Relaxed surfaces of Li3AlIn2Te6 (I-42d)

Miller indices refer to the conventional cell with roughly a = 6.5 Å, c = 37.2 Å. A slab's termination, or an adsorbate's site, needn't be the most stable one. Unless it was free, the lattice is the bulk crystal's, which may come from another functional.

A (110) slab (6 Al, 12 In, 18 Li and 36 Te atoms), relaxed in r2SCAN:
72
Lattice="9.1304 0 0 -4.5652 18.5976 0 0 0 25.9306" pbc="T T F"
Te 2.172 1.442 6.91
Te 6.872 7.84 6.877
Te 2.359 14.068 6.872
Te 6.969 1.481 7.188
Te -2.224 13.991 7.191
Te 2.258 7.912 7.308
Li 4.47 0.169 7.637
Li 4.496 12.592 7.623
Li -0.107 6.415 7.66
Al 0.114 0.415 7.819
In 4.69 6.674 7.827
In 0.215 12.814 7.797
Li 2.245 2.836 9.293
Li 6.858 9.156 9.308
Li 2.311 15.363 9.305
In 6.796 2.984 9.548
Al 2.251 9.26 9.542
In -2.297 15.503 9.537
Te 4.488 17.064 9.507
Te 0.015 4.508 9.611
Te 4.447 4.529 9.56
Te 0.038 10.7 9.584
Te 4.483 10.655 9.565
Te 0.065 17.011 9.726
Te 2.384 1.381 11.732
Te 2.292 7.778 11.726
Te 2.289 13.89 11.729
Li 4.549 6.159 11.834
Te 6.821 7.784 11.817
Te -2.282 13.889 11.84
Te 6.737 1.386 11.869
In -0.011 6.165 11.881
Li -0.003 12.319 11.853
In 4.568 12.258 11.877
Al -0.008 18.501 11.894
Li 4.558 18.546 11.874
Al 6.84 9.202 14.037
In 2.271 15.463 14.049
In 2.285 2.959 14.054
Li 6.845 3.02 14.077
Te 4.566 4.59 14.091
Li 2.275 9.247 14.057
Te -0.111 10.685 14.062
Li -2.299 15.457 14.096
Te -0.027 17.083 14.114
Te 0.007 4.591 14.202
Te 4.667 10.68 14.198
Te 4.575 17.076 14.204
Te 6.912 7.712 16.204
Te 6.886 1.402 16.346
Te 2.298 13.807 16.32
Te 2.201 1.357 16.366
In 4.551 6.205 16.394
Te 2.205 7.765 16.424
In -0.052 12.283 16.383
Te -2.4 13.828 16.37
Al 4.534 18.559 16.388
Li 0.028 6.064 16.625
Li 4.528 12.135 16.637
Li 0.01 18.455 16.623
In 7.063 3.515 18.134
Al 2.397 9.714 18.112
In -2.158 15.973 18.104
Li 2.214 3.294 18.308
Li 6.753 9.467 18.294
Li 2.175 15.714 18.27
Te 4.54 17.21 18.623
Te 4.624 4.692 18.74
Te 0.121 10.78 18.743
Te 4.455 10.741 19.02
Te 0.077 4.769 19.059
Te 0.024 17.139 19.054

A (103) slab (4 Al, 8 In, 12 Li and 24 Te atoms), relaxed in r2SCAN with the first 18 atoms held:
48
Lattice="6.4562 0 0 -3.2281 20.968 0 0 0 25.108" pbc="T T F"
Te 1.576 1.78 10.73
Te 4.861 8.644 10.763
Te 1.576 15.508 10.796
In 3.228 6.472 11.452
Al 0 13.513 11.479
In 3.228 20.554 11.506
Te 4.929 4.336 12.116
Te 1.527 11.496 12.205
Te -1.614 18.374 12.212
Li 3.228 2.284 12.91
Li 0 9.3 12.925
Li 3.228 16.235 12.896
Te -1.576 14.097 13.504
Te 1.595 7.153 13.626
Te 4.88 0.209 13.748
Li 0 5.006 14.328
Li 3.228 12.022 14.342
Li 0 19.039 14.356
Te 2.011 10.025 7.595
Te -1.275 16.974 7.56
Te 5.295 3.08 7.749
Li 3.35 18.803 7.745
Li 3.306 4.743 7.789
Li 0.119 11.789 7.766
Li 0.351 8.287 8.845
Li 3.606 1.347 8.934
Li 3.562 15.264 8.887
Te 1.462 5.815 9.352
Te -1.574 12.934 9.449
Te 1.54 19.88 9.35
Al -0.079 3.724 9.978
In 3.12 10.743 9.996
In -0.112 17.628 9.95
Te 1.465 2.75 15.016
Te 1.512 16.818 14.969
Te 4.837 9.897 15.097
Al 0.018 0.637 15.817
In -0.012 14.547 15.815
In 3.233 7.639 15.868
In 3.677 3.203 16.593
Al 0.445 10.248 16.571
In 3.665 17.314 16.596
Te -1.536 19.749 16.617
Te 4.974 5.616 16.69
Te 1.676 12.485 16.682
Te 4.98 1.186 17.862
Te 1.493 8.38 17.912
Te -1.636 15.267 17.946

A (105) slab (6 Al, 12 In, 18 Li and 36 Te atoms), relaxed in r2SCAN with the first 29 atoms held:
72
Lattice="6.4562 0 0 -3.2281 24.6249 0 0 0 28.6726" pbc="T T F"
Te 4.88 5.679 11.419
Li 3.228 3.466 11.751
Te 4.929 1.285 12.046
In 0 23.678 12.195
Te 1.633 21.406 12.36
In 0 19.134 12.525
Te 1.701 16.901 12.674
Li 0 14.721 12.97
Te 1.652 12.508 13.302
Li 0 10.287 13.396
Te 1.614 8.048 13.565
In 0 5.763 13.744
Te 1.576 3.449 13.988
Al 0 1.35 14.189
Te -1.701 23.845 14.426
Li 3.228 21.542 14.615
Te -1.633 19.29 14.798
Li 3.228 17.038 14.981
Te -1.701 14.735 15.17
Al 3.228 12.605 15.408
Te 4.804 10.506 15.608
In 3.228 8.192 15.852
Te 4.842 5.907 16.032
Li 3.228 3.668 16.2
Te 4.88 1.447 16.294
Li 0 23.859 16.627
Te 1.701 21.679 16.922
In 0 19.446 17.071
Te 1.633 17.174 17.236
Te 4.954 5.592 7.172
Te 4.847 0.997 7.278
Te 1.768 21.093 7.526
In 3.644 3.358 7.981
Te 1.988 16.689 8.178
In 0.442 23.265 8.222
Li 0.396 18.857 8.443
Te 1.707 12.247 8.62
Li 0.318 14.701 8.822
Te 1.644 7.695 8.88
Al -0.006 5.696 9.288
In 0.375 10.04 9.525
Li -0.039 1.135 9.627
Te 1.442 3.465 9.623
Te -1.692 23.529 9.949
Li 3.111 21.154 9.956
Te -1.693 18.966 10.294
Al 3.139 16.854 10.427
Te -1.623 14.797 10.758
In 3.229 12.566 10.975
Li 3.157 7.817 11.233
Te 4.711 10.129 11.241
Te 1.693 12.695 17.527
In -0.102 14.928 17.528
Li -0.105 10.639 17.989
Te 1.615 8.301 18.158
Te 1.485 3.837 18.325
Li -0.061 6.135 18.368
In 0.025 1.404 18.613
Te -1.611 23.784 18.845
Al 3.129 21.73 19.146
Li 3.531 16.993 19.206
Te -1.772 19.578 19.28
Li 3.639 12.824 19.51
Al 3.669 8.494 19.702
In 3.622 3.984 20.012
Te -1.302 15.009 19.963
Te 4.918 10.497 20.381
Te 4.791 6.365 20.706
Li 0.385 23.998 20.727
Te 4.964 1.794 20.961
Li 0.049 20.356 21.053
Te 2.042 21.997 21.443

A (106) slab (10 Al, 20 In, 30 Li and 60 Te atoms), relaxed in r2SCAN:
120
Lattice="6.4562 0 0 0 53.7034 0 0 0 23.543" pbc="T T F"
Te 1.702 2.194 6.909
Te 1.762 20.101 6.94
Te 1.674 42.422 6.931
Te 1.727 6.779 6.978
Te 1.6 24.754 7.018
Te 1.457 28.871 7.13
Te 1.527 46.89 7.075
Te 1.489 11.239 7.183
Te 1.55 15.448 7.23
Te 1.843 37.902 7.198
Te 1.621 33.423 7.319
Te 1.767 51.391 7.258
Li 0.232 0.041 7.486
Li 0.331 4.453 7.496
Li 0.242 17.966 7.506
Li 0.339 22.34 7.498
Li 0.319 40.106 7.568
Li 0.217 35.839 7.657
In 0.329 44.488 7.885
In 0.362 8.796 8.007
Al 0.343 13.347 8.036
Al 0.349 26.662 7.952
In 0.332 49.169 7.991
In 0.292 31.156 8.095
In 3.006 2.136 9.273
In 3.029 20.134 9.326
Te 4.716 4.4 9.373
Li 3.016 6.583 9.418
Li 3.031 24.458 9.379
Al 3.04 37.923 9.421
Te 4.636 40.052 9.374
Li 3.003 42.301 9.359
Li 3.094 46.853 9.442
Te 4.719 53.538 9.394
Li 3.101 11.032 9.531
In 3.212 15.646 9.508
Te 4.804 17.89 9.496
Te 4.829 22.327 9.473
Te 4.779 26.717 9.532
Li 3.095 28.878 9.463
Al 3.196 51.446 9.466
Te 4.776 13.262 9.583
Te 4.739 35.855 9.598
Te 4.669 44.617 9.628
Te 4.604 49.185 9.64
In 3.166 33.586 9.665
Te 4.743 8.832 9.814
Te 4.64 31.157 9.825
Te 1.575 51.289 11.55
Li 6.402 53.584 11.544
In 6.331 4.353 11.631
Al 6.327 22.209 11.605
In 6.31 40.073 11.597
Te 1.567 2.103 11.746
Li 6.424 17.802 11.693
Te 1.477 20.115 11.735
Te 1.634 37.877 11.709
Te 1.479 6.664 11.788
Te 1.477 10.848 11.808
Te 1.546 15.482 11.772
Te 1.479 24.299 11.755
Te 1.567 28.86 11.797
Li 6.413 35.673 11.75
Te 1.523 42.333 11.772
Te 1.634 46.79 11.834
Li 6.413 48.994 11.793
Al 6.327 8.754 11.938
Li 6.424 13.161 11.85
In 6.331 26.611 11.912
In 6.31 44.594 11.947
Li 6.402 31.083 11.999
Te 1.575 33.378 11.993
Te 4.743 22.132 13.729
Te 4.64 53.51 13.718
Te 4.604 35.482 13.903
Te 4.669 40.05 13.915
Te 4.739 48.812 13.945
In 3.166 51.08 13.878
Te 4.779 4.247 14.011
Te 4.804 13.073 14.047
In 3.212 15.317 14.035
Te 4.776 17.701 13.96
Li 3.101 19.931 14.012
Li 3.095 2.086 14.08
Te 4.829 8.637 14.07
Li 3.016 24.38 14.125
Te 4.719 31.129 14.149
Al 3.196 33.22 14.077
Li 3.094 37.814 14.101
Al 3.04 46.744 14.122
Li 3.031 6.506 14.164
In 3.029 10.83 14.217
Te 4.716 26.564 14.17
Li 3.003 42.366 14.184
Te 4.636 44.615 14.169
In 3.006 28.828 14.27
In 0.292 53.511 15.448
Al 0.343 17.617 15.507
In 0.362 22.167 15.536
Al 0.349 4.302 15.591
In 0.332 35.498 15.552
In 0.329 40.179 15.658
Li 0.217 48.828 15.886
Li 0.339 8.623 16.045
Li 0.242 12.998 16.037
Li 0.331 26.51 16.048
Li 0.319 44.561 15.975
Li 0.232 30.922 16.057
Te 1.621 51.243 16.224
Te 1.55 15.516 16.313
Te 1.767 33.276 16.285
Te 1.843 46.764 16.346
Te 1.457 2.093 16.413
Te 1.489 19.725 16.36
Te 1.6 6.209 16.525
Te 1.527 37.777 16.468
Te 1.762 10.863 16.603
Te 1.727 24.185 16.565
Te 1.702 28.77 16.634
Te 1.674 42.245 16.612
